Relaxed surfaces of Zn4TeSe2S (I-42m)

Miller indices refer to the conventional cell with roughly a = 5.8 Å, c = 11.5 Å. A slab's termination, or an adsorbate's site, needn't be the most stable one. Unless it was free, the lattice is the bulk crystal's, which may come from another functional.

A (110) slab (3 S, 6 Se, 3 Te and 12 Zn atoms), relaxed in r2SCAN with the first 8 atoms held:
24
Lattice="6.9827 0 0 -2.3127 6.5885 0 0 0 24.5147" pbc="T T F"
Te 0 0 11.168
Zn 2.434 0.946 11.168
S 2.335 3.294 11.168
Zn 4.584 3.979 11.168
Zn 1.161 4.126 13.027
Se 3.491 0 13.187
Se -1.156 3.294 13.187
Zn 5.809 0.832 13.347
Te 2.224 3.373 6.854
S 6.958 0.017 7.081
Zn 1.961 0.942 7.633
Zn 4.43 4.426 7.633
Zn 5.823 0.822 8.925
Se -1.127 3.271 9.177
Zn 1.237 4.073 9.195
Se 1.21 6.569 9.177
Te 2.364 3.274 15.167
S -2.299 6.579 15.226
Zn 2.285 0.667 15.273
Zn 4.798 4.212 15.273
Zn 5.53 1.029 16.671
Zn 0.798 4.384 16.843
Se 3.427 0.086 17.357
Se 5.724 3.327 17.357

A (102) slab (6 S, 12 Se, 6 Te and 24 Zn atoms), relaxed in r2SCAN:
48
Lattice="5.7104 0 0 0 16.1322 0 0 0 24.5233" pbc="T T F"
Te 5.689 16.081 6.887
Se 5.654 4.046 7.058
Se 0.016 12.054 7.108
S 5.695 8.141 7.193
Zn 1.176 2.095 7.65
Zn 0.941 6.135 7.622
Zn 1.078 10.028 7.796
Zn 1.204 14.014 7.796
Zn 4.469 8.175 9.147
Zn 4.291 12.16 9.076
Zn 4.302 16.031 9.12
Se 2.953 1.982 9.25
Zn 4.47 3.938 9.189
Te 2.937 6.057 9.228
Se 2.946 10.1 9.306
S 2.947 14.1 9.288
Zn 1.395 2.064 11.18
S 0.068 4.017 11.185
Se 0.075 16.111 11.156
Zn 1.393 5.966 11.346
Se 0.07 8.058 11.263
Te 0.073 12.105 11.254
Zn 1.65 14.203 11.276
Zn 1.609 9.992 11.402
Zn 4.464 4.099 13.121
Zn 4.248 8.125 13.178
Zn 4.505 16.021 13.248
Te 2.929 1.987 13.269
Se 2.925 6.033 13.261
S 2.923 10.074 13.338
Zn 4.25 12.027 13.343
Se 2.93 14.113 13.367
Se 0.09 3.991 15.218
S 0.092 16.124 15.236
Te 0.082 8.035 15.295
Zn 1.615 10.153 15.334
Se 0.098 12.11 15.274
Zn 1.436 1.932 15.447
Zn 1.613 5.916 15.376
Zn 1.447 14.193 15.403
Zn 4.059 0.078 16.727
Zn 3.933 4.064 16.728
Zn 3.797 7.957 16.901
Zn 4.031 11.996 16.874
S 2.84 5.951 17.33
Se 2.871 2.038 17.415
Se 2.799 10.045 17.466
Te 2.834 14.142 17.636

A (001) slab (3 S, 6 Se, 3 Te and 12 Zn atoms), relaxed in r2SCAN with the first 14 atoms held:
24
Lattice="5.7104 0 0 0 5.7104 0 0 0 31.3503" pbc="T T F"
Te 0 0 11.388
S 2.855 2.855 11.388
Zn 4.17 1.541 12.827
Zn 1.541 4.17 12.827
Se 2.855 0 14.236
Se 0 2.855 14.236
Zn 1.314 1.314 15.646
Zn 4.396 4.396 15.646
S 0 0 17.085
Te 2.855 2.855 17.085
Zn 4.396 1.314 18.524
Zn 1.314 4.396 18.524
Se 2.855 0 19.933
Se 0 2.855 19.933
Zn 4.387 1.324 8.326
Se 0.145 3.018 8.466
Se 2.693 5.565 8.466
Zn 1.531 1.54 9.926
Zn 4.171 4.18 9.926
Zn 1.486 1.497 21.358
Zn 4.214 4.224 21.358
S 2.708 3.003 22.685
Zn 4.2 1.51 23.027
Te 0.2 5.51 23.023
